Relaxed surfaces of Ni3Mg8Mn2O13 (P1)

Miller indices refer to the conventional cell with roughly a = 5.2 Å, b = 6.7 Å, c = 7.9 Å, alpha = 115.1°, beta = 96.3°, gamma = 82.7°. A slab's termination, or an adsorbate's site, needn't be the most stable one. Unless it was free, the lattice is the bulk crystal's, which may come from another functional.

A (-211) slab (40 Mg, 10 Mn, 15 Ni and 65 O atoms, net moment 10 μB), relaxed in r2SCAN with the first 26 atoms held:
130
Lattice="9.4449 0 0 0.9739 12.3097 0 0 0 22.9005" pbc="T T F"
Ni 6.643 0.977 11.436
O 5.686 2.858 11.447
O 2.874 3.76 11.431
Mg 4.725 4.764 11.442
Mn 1.883 5.705 11.441
O 3.85 6.679 11.438
Mg 9.465 9.49 11.432
Ni 6.641 10.426 11.438
O 8.534 11.383 11.391
Mg 0.022 0.023 11.455
O 4.729 0.029 11.456
O 1.918 0.97 11.51
Mg 3.807 1.913 11.473
O 8.539 1.907 11.454
Mg 0.98 2.865 11.47
Mg 7.565 3.79 11.451
O 9.435 4.659 11.466
O 6.599 5.672 11.472
Mn 8.566 6.611 11.455
Mg 5.718 7.592 11.473
O 1.003 7.677 11.453
Mg 2.874 8.552 11.451
O 7.582 8.568 11.462
O 4.753 9.49 11.461
O 1.908 10.441 11.454
Ni 3.803 11.366 11.479
O 4.734 0.031 7.158
O 1.922 0.961 7.19
Mg 6.65 0.98 7.248
O 8.543 1.908 7.246
O 5.712 2.849 7.245
O 2.863 3.792 7.233
O 9.499 4.711 7.182
O 6.624 5.619 7.211
O 3.794 6.632 7.22
Mn 8.526 6.649 7.164
O 1.02 7.634 7.19
Mn 5.718 7.574 7.176
O 7.601 8.605 7.199
O 4.741 9.52 7.238
Mg 6.619 10.452 7.238
O 8.526 11.396 7.239
Ni 0.007 0.015 7.306
Ni 3.816 1.91 7.279
Mg 0.987 2.836 7.255
Mg 7.606 3.797 7.291
Mg 4.74 4.71 7.274
Mg 1.908 5.709 7.25
Mg 2.883 8.566 7.276
Mg 9.489 9.522 7.268
O 1.917 10.457 7.26
Ni 3.802 11.391 7.272
Mn 4.72 0.022 9.322
Mn 1.951 0.933 9.314
O 6.677 0.999 9.338
Mg 5.702 2.869 9.346
Mg 2.838 3.812 9.325
Ni 9.467 4.746 9.311
O 1.915 5.706 9.285
Ni 6.63 5.692 9.338
Mg 3.827 6.657 9.329
O 8.534 6.654 9.309
Ni 0.991 7.606 9.311
Mg 7.599 8.531 9.336
O 9.475 9.486 9.343
Mg 1.913 10.416 9.348
O 6.668 10.386 9.327
Mg 8.515 11.394 9.332
Mg 8.543 1.912 9.352
O 3.825 1.995 9.356
O 0.96 2.879 9.35
O 7.583 3.807 9.356
O 4.732 4.759 9.351
O 5.716 7.597 9.37
O 2.888 8.537 9.35
Mg 4.777 9.486 9.353
O 3.787 11.29 9.364
O 10.399 12.305 9.366
O 0.051 0.046 13.541
O 4.737 4.758 13.54
O 9.499 9.446 13.54
Mg 1.925 0.961 13.578
O 6.651 1.048 13.563
O 3.79 1.942 13.568
Mg 8.521 1.926 13.558
O 0.959 2.861 13.564
Mg 5.671 2.869 13.563
Ni 2.848 3.807 13.581
O 7.559 3.814 13.562
Ni 9.459 4.741 13.603
O 1.905 5.709 13.598
Mg 6.638 5.704 13.58
Ni 3.814 6.655 13.569
O 8.539 6.651 13.611
Mg 0.989 7.589 13.59
O 5.712 7.59 13.556
O 2.859 8.543 13.553
Mg 7.603 8.542 13.572
Mg 4.736 9.473 13.56
O 6.613 10.342 13.557
Mg 1.906 10.444 13.562
O 3.776 11.353 13.571
Mn 8.498 11.39 13.58
Mn 5.741 12.299 13.579
Ni 0.024 0.016 15.601
Mg 3.807 1.905 15.645
Mg 0.948 2.825 15.633
Mg 7.569 3.812 15.634
Mg 5.698 7.634 15.631
Mg 2.832 8.562 15.632
Ni 9.465 9.508 15.616
Ni 6.642 10.428 15.638
O 4.744 0.015 15.75
O 1.92 0.95 15.663
Mg 6.652 0.956 15.683
O 8.526 1.902 15.665
O 5.707 2.828 15.687
O 2.827 3.732 15.719
O 9.435 4.732 15.721
Mn 4.722 4.77 15.721
Mn 1.928 5.681 15.741
O 6.664 5.735 15.687
O 3.81 6.723 15.7
Mg 8.542 6.668 15.664
O 0.957 7.63 15.685
O 7.582 8.565 15.661
O 4.735 9.497 15.668
O 1.905 10.448 15.651
Mg 3.818 11.378 15.66
O 8.529 11.388 15.723

A (13-2) slab (40 Mg, 10 Mn, 15 Ni and 65 O atoms, net moment 10 μB), relaxed in r2SCAN with the first 26 atoms held:
130
Lattice="9.4642 0 0 -0.9398 12.2914 0 0 0 22.9074" pbc="T T F"
O 4.791 0.051 11.388
O 0.973 1.896 11.423
Mg 5.718 1.896 11.444
Mg 1.94 3.757 11.441
O 6.649 3.778 11.445
O 2.866 5.656 11.436
Mg 0.985 6.595 11.43
O 8.606 7.527 11.445
Mn 6.659 8.476 11.431
O 4.765 9.451 11.439
O 7.645 10.436 11.441
Ni 5.74 11.351 11.447
Mg 0.021 0.019 11.461
Mg 2.858 0.96 11.455
O 7.61 0.956 11.465
O 3.823 2.828 11.451
Mg 8.543 2.854 11.453
O 0.052 4.71 11.5
Mg 4.759 4.705 11.458
Ni 7.614 5.652 11.454
O 5.669 6.554 11.519
Ni 3.789 7.552 11.457
O 1.89 8.471 11.458
Mg 0.039 9.46 11.45
Mn 2.882 10.412 11.499
O 0.939 11.38 11.453
Mn 2.864 0.929 7.148
O 0.067 4.783 7.13
O 5.711 6.635 7.141
O 7.581 0.906 7.234
O 0.98 1.898 7.245
Mn 8.572 2.837 7.182
O 3.841 2.875 7.219
O 6.63 3.813 7.223
Mg 3.82 7.608 7.248
O 8.56 7.571 7.219
O 1.928 8.522 7.231
Mg 6.676 8.506 7.248
O 4.781 9.456 7.237
O 7.612 10.4 7.229
O 0.946 11.319 7.249
Mg 5.721 11.327 7.246
O 3.868 12.278 7.231
Mg 5.723 1.906 7.276
Ni 1.956 3.811 7.287
Mg 4.752 4.751 7.268
O 2.885 5.702 7.255
Mg 7.594 5.693 7.25
Mg 0.995 6.633 7.267
Mg 0.043 9.465 7.273
Ni 2.883 10.395 7.275
Ni -0.935 12.275 7.302
O 0.024 -0.001 9.348
Mg 7.601 0.938 9.34
Ni 0.988 1.878 9.33
O 5.708 1.881 9.34
Mg 3.822 2.81 9.315
O 1.984 3.755 9.341
Ni 6.637 3.773 9.332
Mn 0.025 4.69 9.295
Mg 2.884 5.692 9.343
O 7.608 5.678 9.336
O 1.016 6.655 9.344
Ni 8.579 7.576 9.327
Mg 1.919 8.532 9.343
O 6.685 8.568 9.288
Mg 4.758 9.475 9.333
O 2.87 10.413 9.343
Mg 7.615 10.407 9.339
Mg 0.984 11.38 9.32
Mg 3.832 12.28 9.318
O 2.888 0.934 9.373
O 8.51 2.784 9.381
O 4.729 4.69 9.354
Mn 5.72 6.631 9.365
O 3.781 7.61 9.353
O 0.049 9.479 9.363
O 5.72 11.342 9.353
O 5.744 1.922 13.547
O 1.95 3.82 13.531
O 0.026 9.425 13.543
Mg 7.613 10.371 13.548
O 2.867 0.931 13.558
Mg 7.602 0.94 13.554
Mn 0.993 1.901 13.632
Ni 3.834 2.842 13.564
O 8.502 2.859 13.559
Mg 6.645 3.802 13.571
Mg 0.021 4.731 13.579
O 4.768 4.735 13.568
Mg 2.876 5.662 13.558
O 7.601 5.67 13.553
O 0.984 6.606 13.56
Mg 5.713 6.626 13.575
Mg 8.558 7.523 13.569
O 3.814 7.558 13.554
Mg 1.925 8.485 13.56
O 6.68 8.486 13.613
Ni 4.781 9.426 13.578
O 2.845 10.332 13.614
Ni 0.952 11.325 13.57
O 5.767 11.295 13.555
O 8.52 12.25 13.562
Mn 3.834 12.257 13.55
Ni 2.877 0.911 15.62
O 7.591 0.919 15.647
Mg 5.704 1.859 15.631
Ni 8.506 2.798 15.612
Mg 4.755 4.723 15.626
Ni 1.002 6.628 15.608
Mg 3.801 7.579 15.642
Mg 0.047 9.435 15.621
Mg 5.726 11.311 15.639
Mg -0.914 12.261 15.642
O 3.842 2.792 15.663
Mn 1.915 3.748 15.737
O 6.623 3.737 15.684
O 0.027 4.694 15.656
O 2.888 5.705 15.67
O 5.674 6.63 15.693
O 8.586 7.579 15.675
O 1.929 8.509 15.673
Mg 6.654 8.508 15.654
O 4.766 9.45 15.7
Mg 2.874 10.409 15.651
O 7.615 10.381 15.693
O 0.986 11.336 15.66
O 3.838 12.267 15.747
O 0.941 1.819 15.764
Mn 7.616 5.656 15.768

A (103) slab (40 Mg, 10 Mn, 15 Ni and 65 O atoms, net moment 10 μB), relaxed in r2SCAN with the first 26 atoms held:
130
Lattice="6.6876 0 0 1.3531 17.3878 0 0 0 22.9147" pbc="T T F"
Mg 4.673 0.71 11.444
O 2.66 1.359 11.416
Ni 3.327 3.359 11.442
O 4.061 5.358 11.39
Mn 3.321 10.09 11.436
Mg 4.661 14.103 11.448
O 5.333 16.095 11.449
O 6.683 0.036 11.48
Mg 0.657 2.026 11.479
O 5.328 2.71 11.46
O 1.308 4 11.477
Mg 6.002 4.706 11.48
Mn 2.04 6.043 11.48
O 6.647 6.729 11.468
Ni 4.679 7.411 11.452
O 2.653 8.068 11.462
Mg 7.345 8.716 11.474
O 5.395 9.41 11.459
O 1.271 10.761 11.525
Mg 6.01 11.434 11.45
O 4.021 12.14 11.458
Ni 2.002 12.766 11.483
O 6.685 13.422 11.461
O 2.666 14.772 11.516
Mg 7.347 15.427 11.474
Mg 3.34 16.759 11.473
O 2.73 14.716 7.15
O 6.667 0.017 7.237
O 2.707 1.382 7.236
Mn 0.66 2.056 7.169
O 5.309 2.727 7.243
O 1.357 4.093 7.233
O 4.016 5.395 7.243
O 6.677 6.724 7.247
O 2.671 8.053 7.202
O 5.363 9.389 7.23
Mg 3.351 10.068 7.248
O 1.341 10.714 7.171
O 4.01 12.069 7.236
Mn 7.394 15.388 7.181
O 5.321 16.096 7.246
Mg 4.659 0.692 7.288
Mg 3.361 3.411 7.259
Ni 6.017 4.731 7.309
Mg 1.983 6.067 7.263
Mg 4.682 7.38 7.271
Mg 7.357 8.715 7.279
Mg 6.034 11.385 7.282
Ni 2.019 12.713 7.284
O 6.686 13.367 7.253
Mg 4.677 14.069 7.273
Ni 3.367 16.77 7.293
Ni 6.673 0.052 9.349
Mg 2.643 1.399 9.336
Mg 5.344 2.71 9.345
O 3.333 3.386 9.345
Mg 1.333 4.04 9.347
Mg 4.01 5.39 9.336
O 1.995 6.037 9.313
Ni 2.673 8.034 9.321
O 3.399 10.033 9.285
Ni 4.025 12.088 9.334
Mn 2.654 14.766 9.301
Mg 5.362 16.108 9.337
O 4.668 0.717 9.355
O 0.653 2.061 9.381
O 6.025 4.712 9.365
Mg 6.685 6.703 9.361
O 4.673 7.386 9.352
O 7.337 8.671 9.365
Mg 5.342 9.382 9.356
Mn 1.376 10.712 9.359
O 5.992 11.406 9.36
O 1.993 12.743 9.361
Mg 6.682 13.403 9.358
O 4.729 14.089 9.353
O 7.305 15.431 9.39
O 3.364 16.817 9.35
O 4.715 0.686 13.533
O 4.674 14.067 13.546
Mg 6.653 0.035 13.593
Mn 2.704 1.361 13.618
O 0.626 2.048 13.575
Ni 5.341 2.726 13.573
O 3.31 3.389 13.566
Mg 1.311 4.038 13.583
O 6.051 4.735 13.562
Mn 3.983 5.419 13.561
O 1.935 6.087 13.63
Mg 6.672 6.758 13.574
O 4.679 7.469 13.568
Ni 2.658 8.091 13.605
O 7.341 8.748 13.568
Mg 5.323 9.426 13.565
O 3.334 10.096 13.619
Mg 1.325 10.749 13.59
O 5.992 11.42 13.56
Mg 3.996 12.092 13.588
O 1.999 12.748 13.581
Mg 6.676 13.424 13.573
Mg 2.679 14.732 13.59
O 7.34 15.416 13.566
Ni 5.334 16.068 13.579
O 3.312 16.712 13.58
Ni 3.313 3.409 15.644
Mg 5.977 4.746 15.641
Mg 7.337 8.752 15.645
Ni 6.007 11.39 15.614
Ni 7.351 15.427 15.612
O 0.011 0.041 15.684
Mn 4.654 0.728 15.735
Mg 0.651 2.078 15.652
O 5.333 2.776 15.677
O 1.316 4.062 15.678
Mg 1.983 6.063 15.679
O 6.654 6.745 15.693
Mg 4.659 7.416 15.66
O 2.66 8.08 15.727
O 5.338 9.407 15.682
Mg 3.344 10.068 15.667
O 1.315 10.744 15.684
O 3.982 12.05 15.698
Mg 1.97 12.745 15.67
O 6.715 13.394 15.664
O 2.625 14.751 15.688
O 5.323 16.083 15.685
Mg 3.31 16.731 15.659
O 2.607 1.395 15.775
O 3.99 5.416 15.761
Mn 4.701 14.056 15.755
